Relaxed surfaces of Ni3Sn4 (C2/m)

Miller indices refer to the conventional cell with roughly a = 12.2 Å, b = 4.1 Å, c = 5.2 Å, beta = 105.0°. A slab's termination, or an adsorbate's site, needn't be the most stable one. Unless it was free, the lattice is the bulk crystal's, which may come from another functional.

A (001) slab (6 Ni and 8 Sn atoms), relaxed in r2SCAN:
14
Lattice="4.0599 0 0 2.0299 6.0904 0 0 0 22.6771" pbc="T T F"
Sn 2.03 1.908 7.279
Ni 4.06 3.491 7.4
Sn 2.03 5.098 7.785
Ni 4.06 1.347 8.797
Sn 4.06 3.711 9.849
Sn 2.03 0.89 10.347
Ni 2.03 5.308 10.489
Ni 4.06 4.843 12.188
Sn 2.03 3.17 12.33
Sn 4.06 0.349 12.828
Ni 4.06 2.714 13.881
Sn 4.06 5.053 14.892
Ni 4.06 0.57 15.277
Sn 2.03 2.153 15.398

A (001) slab with H added as an adsorbate (1 H, 12 Ni and 16 Sn atoms), relaxed in r2SCAN with the first 14 atoms held:
29
Lattice="2.0299 6.0904 0 -8.1197 0 0 0 0 22.6771" pbc="T T F"
Sn -6.09 1.908 6.029
Sn -2.03 1.908 6.029
Ni -4.06 3.491 6.15
Ni 0 3.491 6.15
Sn -6.09 5.098 6.535
Sn -2.03 5.098 6.535
Ni -4.06 1.347 7.547
Ni 0 1.347 7.547
Sn -4.06 3.711 8.599
Sn 0 3.711 8.599
Sn -6.09 0.89 9.097
Sn -2.03 0.89 9.097
Ni -6.09 5.308 9.239
Ni -2.03 5.308 9.239
Ni -4.053 4.839 10.939
Ni 0.004 4.837 10.934
Sn -6.092 3.161 11.088
Sn -2.018 3.153 11.083
Sn -4.053 0.381 11.546
Sn 0.002 0.33 11.564
Ni -4.056 2.706 12.643
Ni 0.01 2.647 12.679
Sn -3.964 5.018 13.634
Sn -0.073 5.003 13.618
Ni 0.009 0.448 14.03
Ni -4.047 0.55 14.015
Sn -6.08 2.112 14.171
Sn -2.022 2.114 14.18
H -6.038 5.242 14.778

A (001) slab with H added as an adsorbate (1 H, 12 Ni and 16 Sn atoms), relaxed in r2SCAN with the first 14 atoms held:
29
Lattice="2.0299 6.0904 0 -8.1197 0 0 0 0 22.6771" pbc="T T F"
Sn -6.09 1.908 6.029
Sn -2.03 1.908 6.029
Ni -4.06 3.491 6.15
Ni 0 3.491 6.15
Sn -6.09 5.098 6.535
Sn -2.03 5.098 6.535
Ni -4.06 1.347 7.547
Ni 0 1.347 7.547
Sn -4.06 3.711 8.599
Sn 0 3.711 8.599
Sn -6.09 0.89 9.097
Sn -2.03 0.89 9.097
Ni -6.09 5.308 9.239
Ni -2.03 5.308 9.239
Ni -0.003 4.842 10.923
Ni -4.05 4.865 10.951
Sn -6.083 3.184 11.073
Sn -2.03 3.178 11.094
Sn -4.053 0.363 11.568
Sn -0.002 0.353 11.566
Ni -4.075 2.737 12.668
Ni 0.024 2.724 12.652
Sn 0.004 5.061 13.624
Sn -4.058 5.083 13.653
Ni -4.063 0.574 14.013
Ni 0.012 0.578 14.011
Sn -2.024 2.115 14.114
Sn -6.087 2.224 14.248
H -6.091 2.961 15.825

A (001) slab with CO added as an adsorbate (1 C, 12 Ni, 1 O and 16 Sn atoms), relaxed in r2SCAN with the first 14 atoms held:
30
Lattice="2.0299 6.0904 0 -8.1197 0 0 0 0 22.6771" pbc="T T F"
Sn -6.09 1.908 6.029
Sn -2.03 1.908 6.029
Ni -4.06 3.491 6.15
Ni 0 3.491 6.15
Sn -6.09 5.098 6.535
Sn -2.03 5.098 6.535
Ni -4.06 1.347 7.547
Ni 0 1.347 7.547
Sn -4.06 3.711 8.599
Sn 0 3.711 8.599
Sn -6.09 0.89 9.097
Sn -2.03 0.89 9.097
Ni -6.09 5.308 9.239
Ni -2.03 5.308 9.239
Ni -4.043 4.876 10.922
Ni -0.008 4.863 10.921
Sn -6.07 3.196 11.058
Sn -2.042 3.177 11.06
Sn 0.003 0.391 11.537
Sn -4.056 0.33 11.672
Ni -4.057 2.702 12.636
Ni 0.007 2.748 12.59
Sn -4.129 5.055 13.615
Sn 0.073 5.082 13.6
Ni 0.002 0.635 13.987
Sn -6.091 2.216 14.139
Sn -2.017 2.249 14.139
Ni -4.053 0.586 14.236
C -4.053 0.247 15.958
O -2.02 6.059 17.071
